Relaxed surfaces of BaCuYTe3 (Cmcm)

Miller indices refer to the conventional cell with roughly a = 4.4 Å, b = 14.9 Å, c = 11.4 Å. A slab's termination, or an adsorbate's site, needn't be the most stable one. Unless it was free, the lattice is the bulk crystal's, which may come from another functional.

A (130) slab (8 Ba, 8 Cu, 24 Te and 8 Y atoms), relaxed in r2SCAN:
48
Lattice="10.0018 0 0 0 11.4302 0 0 0 28.4015" pbc="T T F"
Te 3.253 8.573 8.508
Cu 5.796 8.573 8.586
Ba 9.794 8.573 8.621
Te 7.061 6.4 8.863
Te 7.061 10.745 8.863
Te 1.178 0.668 9.507
Te 1.178 5.047 9.507
Y 4.159 5.817 9.51
Y 4.159 11.328 9.51
Te 4.858 2.858 9.711
Ba 8.457 2.858 9.934
Cu 2.302 2.858 10.501
Cu 3.028 8.573 11.165
Ba 6.946 8.573 11.796
Te 0.402 8.573 11.921
Te 4.138 6.479 12.379
Te 4.138 10.666 12.379
Y 1.119 0.02 12.527
Y 1.119 5.695 12.527
Te 8.163 0.723 12.82
Te 8.163 4.992 12.82
Te 1.936 2.858 13.187
Ba 5.391 2.858 13.164
Cu 9.343 2.858 13.807
Cu 0.02 8.573 14.594
Ba 3.972 8.573 15.237
Te 7.427 8.573 15.215
Te 1.199 6.438 15.581
Te 1.199 10.707 15.581
Y 8.243 5.735 15.875
Y 8.243 11.41 15.875
Te 5.224 0.764 16.022
Te 5.224 4.951 16.022
Te 8.961 2.858 16.48
Ba 2.416 2.858 16.605
Cu 6.335 2.858 17.236
Cu 7.06 8.573 17.9
Ba 0.905 8.573 18.467
Te 4.504 8.573 18.69
Y 5.203 0.102 18.892
Y 5.203 5.613 18.892
Te 8.184 6.383 18.895
Te 8.184 10.762 18.895
Te 2.301 0.685 19.539
Te 2.301 5.03 19.539
Cu 3.567 2.858 19.816
Ba 9.571 2.858 19.78
Te 6.109 2.858 19.893

A (011) slab (6 Ba, 6 Cu, 18 Te and 6 Y atoms), relaxed in r2SCAN:
36
Lattice="4.4343 0 0 0 18.8102 0 0 0 30.0061" pbc="T T F"
Cu 0 3.637 8.528
Te 2.217 4.957 8.531
Te 0 1.056 8.696
Te 2.217 9.791 9.77
Y 2.217 2.397 10.264
Ba 0 6.871 10.432
Y 0 11.782 10.529
Te 2.217 13.94 10.464
Ba 0 16.671 10.702
Te 0 3.611 12.209
Te 2.217 18.782 12.179
Cu 2.217 9.773 12.385
Cu 0 1.126 13.104
Te 2.217 7.251 13.195
Te 0 11.006 13.374
Te 0 15.732 14.255
Ba 2.217 3.677 14.848
Y 0 8.392 15.003
Y 2.217 17.797 15.003
Ba 2.217 13.106 15.158
Te 0 1.051 15.751
Te 0 5.777 16.632
Te 2.217 9.532 16.811
Cu 0 15.657 16.902
Cu 2.217 7.011 17.622
Te 0 13.173 17.797
Te 2.217 16.812 17.827
Ba 0 0.113 19.304
Te 2.217 2.844 19.542
Y 0 5.002 19.477
Ba 0 9.912 19.575
Y 2.217 14.386 19.742
Te 2.217 6.992 20.237
Te 0 15.727 21.311
Te 2.217 11.826 21.475
Cu 0 13.146 21.478

A (010) slab (4 Ba, 4 Cu, 12 Te and 4 Y atoms), relaxed in r2SCAN:
24
Lattice="4.4343 0 0 0 11.4302 0 0 0 30.751" pbc="T T F"
Ba 0 8.573 8.629
Te 2.217 6.315 9.634
Te 2.217 10.831 9.634
Te 0 2.858 10.534
Cu 2.217 8.573 11.092
Y 0 0.173 11.72
Y 0 5.542 11.72
Cu 2.217 2.858 12.072
Te 0 8.573 12.541
Te 2.217 0.738 13.741
Te 2.217 4.977 13.741
Ba 2.217 8.573 15.256
Ba 0 2.858 15.495
Te 0 6.453 17.01
Te 0 10.692 17.01
Te 2.217 2.858 18.21
Cu 0 8.573 18.679
Y 2.217 5.888 19.031
Y 2.217 11.257 19.031
Cu 0 2.858 19.659
Te 2.217 8.573 20.217
Te 0 0.599 21.117
Te 0 5.116 21.117
Ba 2.217 2.858 22.122

A (001) slab (4 Ba, 4 Cu, 12 Te and 4 Y atoms), relaxed in r2SCAN with the first 6 atoms held:
24
Lattice="4.4343 0 0 0 14.939 0 0 0 27.2302" pbc="T T F"
Cu 2.217 0.485 13.615
Ba 0 3.741 13.615
Te 2.217 6.432 13.615
Cu 0 7.954 13.615
Ba 2.217 11.21 13.615
Te 0 13.901 13.615
Te 2.217 8.467 7.684
Cu 0 7.385 8.432
Ba 0 10.922 8.522
Te 2.217 13.304 9.611
Te 0 5.407 10.025
Y 2.217 7.338 10.614
Y 0 0.048 10.906
Te 2.217 2.047 11.457
Te 0 9.486 11.533
Te 2.217 2.017 15.697
Te 0 9.516 15.773
Y 2.217 7.517 16.325
Y 0 14.808 16.616
Te 2.217 12.876 17.205
Te 0 5.834 17.62
Ba 2.217 3.452 18.708
Cu 2.217 14.855 18.798
Te 0 0.998 19.546
